Relaxed surfaces of Ti3CN2 (Immm)

Miller indices refer to the conventional cell with roughly a = 3.0 Å, b = 4.3 Å, c = 9.1 Å. A slab's termination, or an adsorbate's site, needn't be the most stable one. Unless it was free, the lattice is the bulk crystal's, which may come from another functional.

A (010) slab (4 C, 8 N and 12 Ti atoms), relaxed in r2SCAN:
24
Lattice="3.0142 0 0 0 9.0577 0 0 0 21.084" pbc="T T F"
C 1.507 4.529 7.291
N 1.507 1.482 7.351
N 1.507 7.576 7.351
Ti 0 0 7.474
Ti 0 3.031 7.463
Ti 0 6.027 7.463
N 0 3.026 9.43
N 0 6.032 9.43
C 0 0 9.461
Ti 1.507 1.487 9.525
Ti 1.507 4.529 9.506
Ti 1.507 7.571 9.525
Ti 0 0 11.578
Ti 0 3.042 11.559
C 1.507 4.529 11.623
Ti 0 6.016 11.559
N 1.507 1.503 11.654
N 1.507 7.555 11.654
Ti 1.507 1.498 13.621
Ti 1.507 4.529 13.61
Ti 1.507 7.56 13.621
N 0 3.047 13.733
N 0 6.011 13.733
C 0 0 13.793

A (010) slab with CO added as an adsorbate (9 C, 16 N, 1 O and 24 Ti atoms), relaxed in r2SCAN with the first 24 atoms held:
50
Lattice="6.0283 0 0 0 9.0577 0 0 0 21.084" pbc="T T F"
C 1.507 4.529 6.041
C 4.521 4.529 6.041
N 1.507 1.482 6.101
N 4.521 1.482 6.101
N 1.507 7.576 6.101
N 4.521 7.576 6.101
Ti 0 0 6.224
Ti 3.014 0 6.224
Ti 0 3.031 6.213
Ti 3.014 3.031 6.213
Ti 0 6.027 6.213
Ti 3.014 6.027 6.213
C 0 0 8.211
C 3.014 0 8.211
N 0 3.026 8.18
N 3.014 3.026 8.18
N 0 6.032 8.18
N 3.014 6.032 8.18
Ti 1.507 1.487 8.275
Ti 4.521 1.487 8.275
Ti 1.507 4.529 8.256
Ti 4.521 4.529 8.256
Ti 1.507 7.571 8.275
Ti 4.521 7.571 8.275
Ti 3.016 3.045 10.299
Ti 6.027 3.045 10.299
Ti 3.025 6.028 10.317
Ti 6.018 6.028 10.317
Ti 3.03 9.039 10.339
Ti 6.013 9.039 10.339
N 1.507 1.501 10.393
N 4.521 1.504 10.398
C 1.507 4.532 10.367
C 4.521 4.532 10.372
N 1.507 7.554 10.403
N 4.521 7.551 10.368
Ti 1.507 1.502 12.36
Ti 4.521 1.522 12.363
Ti 1.507 4.526 12.352
Ti 4.521 4.532 12.358
Ti 1.507 7.551 12.369
Ti 4.521 7.574 12.449
C 0.008 0.013 12.545
C 3.005 0.014 12.545
N 3.015 3.048 12.479
N 6.027 3.048 12.48
N 0.011 6.003 12.471
N 3.003 6.002 12.47
C 4.507 7.82 14.62
O 4.495 8.095 15.723

A (010) slab with CO added as an adsorbate (9 C, 16 N, 1 O and 24 Ti atoms), relaxed in r2SCAN with the first 24 atoms held:
50
Lattice="6.0283 0 0 0 9.0577 0 0 0 21.084" pbc="T T F"
C 1.507 4.529 6.041
C 4.521 4.529 6.041
N 1.507 1.482 6.101
N 4.521 1.482 6.101
N 1.507 7.576 6.101
N 4.521 7.576 6.101
Ti 0 0 6.224
Ti 3.014 0 6.224
Ti 0 3.031 6.213
Ti 3.014 3.031 6.213
Ti 0 6.027 6.213
Ti 3.014 6.027 6.213
C 0 0 8.211
C 3.014 0 8.211
N 0 3.026 8.18
N 3.014 3.026 8.18
N 0 6.032 8.18
N 3.014 6.032 8.18
Ti 1.507 1.487 8.275
Ti 4.521 1.487 8.275
Ti 1.507 4.529 8.256
Ti 4.521 4.529 8.256
Ti 1.507 7.571 8.275
Ti 4.521 7.571 8.275
Ti 0 0 10.33
Ti 3.014 0 10.325
Ti 0 3.039 10.296
Ti 3.014 3.045 10.278
Ti 0 6.019 10.296
Ti 3.014 6.013 10.278
N 1.506 1.51 10.391
N 4.522 1.51 10.391
C 1.503 4.529 10.36
C 4.525 4.529 10.36
N 1.506 7.547 10.391
N 4.522 7.547 10.391
Ti 1.585 1.587 12.341
Ti 4.444 1.587 12.341
Ti 1.585 7.471 12.342
Ti 4.444 7.471 12.342
Ti 1.489 4.529 12.352
Ti 4.539 4.529 12.352
C 3.014 0 12.542
N 0 3.043 12.493
N 3.014 3.032 12.487
N 0 6.015 12.492
N 3.014 6.025 12.486
C 0 0 12.754
C 0 9.055 14.066
O 0 9.052 15.246
